Relaxed structures from a DFT study of the etch step (*Si)2(*SiH)GeF + HF(g) + H2O(g) → (*Si)(*SiH)GeF2 + *SiH + H2O(g) (HF breaking the Ge-Si back bond, with H2O as the proton's relay; Ge in place of the reacting Si atom) on Si(100)-(2×1), with one H on each dimer atom

They can include metastable forms and reference structures, such as a clean host or a free molecule. Learned potentials proposed many of the starting structures, and made any amorphous part.

A slab (F2GeH26OSi55), relaxed in r2SCAN+rVV10 with the first 32 atoms held:
85
Lattice="10.8715 0 0 0 10.8715 0 0 0 25" pbc="T T F"
H 0.806 0.806 6.005
H 6.239 0.804 6
H 1.912 1.912 6.005
H 7.35 1.914 6
H 3.524 3.524 6.005
H 8.957 3.522 6
H 4.63 4.63 6.005
H 10.068 4.632 6
H 0.804 6.239 6
H 6.242 6.242 6.005
H 7.348 7.348 6.005
H 1.914 7.35 6
H 3.522 8.957 6
H 8.959 8.959 6.005
H 4.632 10.068 6
H 10.066 10.066 6.005
Si 0 0 6.928
Si 5.436 0 6.928
Si 2.718 2.718 6.928
Si 8.154 2.718 6.928
Si 0 5.436 6.928
Si 5.436 5.436 6.928
Si 2.718 8.154 6.928
Si 8.154 8.154 6.928
Si 4.077 1.359 8.287
Si 9.513 1.359 8.287
Si 1.359 4.077 8.287
Si 6.795 4.077 8.287
Si 4.077 6.795 8.287
Si 9.513 6.795 8.287
Si 1.359 9.513 8.287
Si 6.795 9.513 8.287
Si 8.13 0.022 9.643
Si 5.458 2.696 9.646
Si 10.851 2.741 9.641
Si 8.171 5.415 9.642
Si 2.696 5.46 9.644
Si 0.024 8.131 9.644
Si 5.413 8.174 9.644
Si 2.742 10.848 9.642
Si 1.357 1.355 10.917
Si 4.077 4.081 10.923
Si 6.79 6.792 10.926
Si 9.513 9.513 10.917
Si 6.791 1.355 11.084
Si 9.512 4.078 11.073
Si 1.369 6.803 11.085
Si 4.075 9.508 11.079
Si 2.723 2.711 12.232
Si 8.156 8.153 12.233
Si 0.005 10.865 12.236
Si 5.426 5.439 12.254
Si 8.161 2.714 12.472
Si 10.864 5.449 12.467
Si 2.715 8.17 12.497
Si 5.434 10.857 12.482
Si 9.585 1.278 13.715
Si 3.997 1.412 13.724
Si 1.384 3.978 13.697
Si 6.741 4.148 13.717
Si 4.177 6.777 13.75
Si 9.445 6.878 13.724
Si 6.878 9.434 13.728
Si 1.285 9.6 13.746
Si 0.489 2.207 14.943
Si 4.996 3.154 14.934
Ge 3.259 4.876 14.877
Si 7.668 5.935 14.941
Si 8.663 10.365 14.941
Si 2.199 0.521 14.964
Si 5.981 7.647 14.97
Si 10.369 8.665 14.953
F 2.914 8.428 15.902
H 0.103 2.61 16.327
H 5.33 2.815 16.348
H 8.05 5.545 16.331
H 10.732 8.283 16.348
H 8.278 10.751 16.331
H 2.566 0.203 16.371
H 5.643 8.012 16.375
F 2.797 5.174 16.6
H 2.696 8.067 16.787
H 2.483 6.43 17.672
O 2.364 7.331 18.035
H 3.032 7.433 18.718

A slab (F2GeH26OSi55), relaxed in r2SCAN+rVV10 with the first 32 atoms held:
85
Lattice="10.8715 0 0 0 10.8715 0 0 0 25" pbc="T T F"
H 0.806 0.806 6.005
H 6.239 0.804 6
H 1.912 1.912 6.005
H 7.35 1.914 6
H 3.524 3.524 6.005
H 8.957 3.522 6
H 4.63 4.63 6.005
H 10.068 4.632 6
H 0.804 6.239 6
H 6.242 6.242 6.005
H 7.348 7.348 6.005
H 1.914 7.35 6
H 3.522 8.957 6
H 8.959 8.959 6.005
H 4.632 10.068 6
H 10.066 10.066 6.005
Si 0 0 6.928
Si 5.436 0 6.928
Si 2.718 2.718 6.928
Si 8.154 2.718 6.928
Si 0 5.436 6.928
Si 5.436 5.436 6.928
Si 2.718 8.154 6.928
Si 8.154 8.154 6.928
Si 4.077 1.359 8.287
Si 9.513 1.359 8.287
Si 1.359 4.077 8.287
Si 6.795 4.077 8.287
Si 4.077 6.795 8.287
Si 9.513 6.795 8.287
Si 1.359 9.513 8.287
Si 6.795 9.513 8.287
Si 8.132 0.021 9.643
Si 5.457 2.698 9.646
Si 10.853 2.743 9.64
Si 8.174 5.416 9.641
Si 2.695 5.459 9.648
Si 0.025 8.13 9.647
Si 5.412 8.172 9.642
Si 2.74 10.847 9.64
Si 1.36 1.358 10.914
Si 4.077 4.082 10.928
Si 6.792 6.793 10.922
Si 9.514 9.513 10.92
Si 6.794 1.358 11.08
Si 9.524 4.09 11.072
Si 1.364 6.796 11.093
Si 4.063 9.496 11.074
Si 2.72 2.712 12.238
Si 8.156 8.15 12.235
Si 0.008 10.87 12.233
Si 5.43 5.443 12.253
Si 8.173 2.728 12.456
Si 10.868 5.451 12.496
Si 2.706 8.158 12.507
Si 5.426 10.848 12.456
Si 9.588 1.296 13.701
Si 4 1.393 13.706
Si 1.399 3.974 13.726
Si 6.757 4.153 13.705
Si 9.437 6.887 13.749
Si 6.857 9.434 13.706
Si 1.269 9.592 13.749
Si 4.172 6.761 13.76
Si 5.04 3.111 14.906
Ge 3.32 4.824 14.885
Si 10.312 8.722 14.946
Si 8.617 10.409 14.907
Si 2.212 0.499 14.961
Si 0.499 2.19 14.953
Si 7.653 5.943 14.954
Si 5.964 7.66 14.972
F 2.413 7.916 16.092
H 0.111 2.582 16.341
H 5.369 2.78 16.322
H 8.031 5.553 16.346
H 8.234 10.795 16.298
H 2.599 0.138 16.354
H 1.731 7.321 16.429
H 5.597 8.049 16.363
H 10.602 8.446 16.377
F 2.99 5.001 16.652
O 0.737 6.172 16.843
H 1.442 5.521 17.031
H 0.24 6.306 17.654

A slab (F2GeH26OSi55), relaxed in r2SCAN+rVV10 with the first 32 atoms held:
85
Lattice="10.8715 0 0 0 10.8715 0 0 0 25" pbc="T T F"
H 0.806 0.806 6.005
H 6.239 0.804 6
H 1.912 1.912 6.005
H 7.35 1.914 6
H 3.524 3.524 6.005
H 8.957 3.522 6
H 4.63 4.63 6.005
H 10.068 4.632 6
H 0.804 6.239 6
H 6.242 6.242 6.005
H 7.348 7.348 6.005
H 1.914 7.35 6
H 3.522 8.957 6
H 8.959 8.959 6.005
H 4.632 10.068 6
H 10.066 10.066 6.005
Si 0 0 6.928
Si 5.436 0 6.928
Si 2.718 2.718 6.928
Si 8.154 2.718 6.928
Si 0 5.436 6.928
Si 5.436 5.436 6.928
Si 2.718 8.154 6.928
Si 8.154 8.154 6.928
Si 4.077 1.359 8.287
Si 9.513 1.359 8.287
Si 1.359 4.077 8.287
Si 6.795 4.077 8.287
Si 4.077 6.795 8.287
Si 9.513 6.795 8.287
Si 1.359 9.513 8.287
Si 6.795 9.513 8.287
Si 8.132 0.022 9.642
Si 5.457 2.697 9.645
Si 10.853 2.744 9.641
Si 8.176 5.416 9.64
Si 2.694 5.46 9.648
Si 0.025 8.129 9.648
Si 5.41 8.172 9.642
Si 2.74 10.846 9.64
Si 1.36 1.357 10.914
Si 4.077 4.08 10.926
Si 6.792 6.793 10.919
Si 9.513 9.513 10.919
Si 6.794 1.358 11.079
Si 9.527 4.093 11.074
Si 1.363 6.796 11.095
Si 4.06 9.496 11.077
Si 0.003 0.002 12.233
Si 2.722 2.709 12.237
Si 5.437 5.437 12.248
Si 8.149 8.154 12.232
Si 8.173 2.73 12.454
Si 10.868 5.453 12.501
Si 2.704 8.156 12.512
Si 5.425 10.849 12.456
Si 9.579 1.294 13.702
Si 4.007 1.398 13.708
Si 1.411 3.979 13.722
Si 6.755 4.147 13.708
Si 4.178 6.749 13.748
Si 9.436 6.901 13.742
Si 6.858 9.441 13.707
Si 1.257 9.594 13.748
Si 0.498 2.191 14.937
Si 5.037 3.116 14.92
Ge 3.315 4.835 14.907
Si 7.656 5.943 14.945
Si 8.618 10.405 14.917
Si 2.214 0.501 14.952
Si 5.966 7.659 14.963
Si 10.314 8.715 14.969
F 1.411 6.848 15.398
H 0.972 6.39 16.154
H 2.592 0.137 16.349
H 0.111 2.581 16.331
H 5.39 2.76 16.324
H 8.04 5.553 16.338
H 8.218 10.809 16.298
H 5.591 8.042 16.355
H 10.58 8.434 16.406
F 3.007 5.023 16.672
H 10.73 4.895 17.045
O 0.508 5.563 17.286
H 1.362 5.097 17.362

A slab (F2GeH26OSi55), relaxed in r2SCAN+rVV10 with the first 32 atoms held:
85
Lattice="10.8715 0 0 0 10.8715 0 0 0 25" pbc="T T F"
H 0.806 0.806 6.005
H 6.239 0.804 6
H 1.912 1.912 6.005
H 7.35 1.914 6
H 3.524 3.524 6.005
H 8.957 3.522 6
H 4.63 4.63 6.005
H 10.068 4.632 6
H 0.804 6.239 6
H 6.242 6.242 6.005
H 7.348 7.348 6.005
H 1.914 7.35 6
H 3.522 8.957 6
H 8.959 8.959 6.005
H 4.632 10.068 6
H 10.066 10.066 6.005
Si 0 0 6.928
Si 5.436 0 6.928
Si 2.718 2.718 6.928
Si 8.154 2.718 6.928
Si 0 5.436 6.928
Si 5.436 5.436 6.928
Si 2.718 8.154 6.928
Si 8.154 8.154 6.928
Si 4.077 1.359 8.287
Si 9.513 1.359 8.287
Si 1.359 4.077 8.287
Si 6.795 4.077 8.287
Si 4.077 6.795 8.287
Si 9.513 6.795 8.287
Si 1.359 9.513 8.287
Si 6.795 9.513 8.287
Si 8.13 0.023 9.643
Si 5.458 2.696 9.646
Si 10.852 2.74 9.641
Si 8.171 5.415 9.642
Si 2.696 5.46 9.644
Si 0.024 8.132 9.644
Si 5.413 8.174 9.644
Si 2.742 10.848 9.641
Si 1.358 1.354 10.917
Si 4.077 4.081 10.923
Si 6.789 6.791 10.926
Si 9.514 9.514 10.917
Si 6.791 1.355 11.084
Si 9.512 4.078 11.072
Si 1.37 6.804 11.085
Si 4.075 9.508 11.079
Si 2.724 2.71 12.231
Si 8.154 8.154 12.231
Si 0.005 10.865 12.237
Si 5.426 5.439 12.256
Si 8.161 2.715 12.473
Si 10.865 5.448 12.464
Si 2.717 8.169 12.498
Si 5.434 10.857 12.482
Si 9.585 1.28 13.716
Si 3.998 1.413 13.725
Si 1.386 3.978 13.692
Si 6.741 4.148 13.719
Si 9.443 6.875 13.72
Si 6.876 9.432 13.728
Si 1.289 9.602 13.747
Si 4.178 6.777 13.753
Si 0.49 2.211 14.942
Si 4.996 3.155 14.937
Ge 3.259 4.874 14.877
Si 7.667 5.936 14.942
Si 10.364 8.668 14.941
Si 8.659 10.368 14.94
Si 2.2 0.524 14.966
Si 5.98 7.648 14.976
F 2.932 8.432 15.907
H 0.106 2.622 16.325
H 8.06 5.549 16.33
H 10.719 8.284 16.342
H 8.28 10.748 16.333
H 2.565 0.204 16.373
H 5.326 2.82 16.353
H 5.643 8.014 16.378
F 2.785 5.162 16.596
H 2.669 8.061 16.779
H 2.426 6.42 17.652
O 2.307 7.323 18.01
H 1.37 7.407 18.206
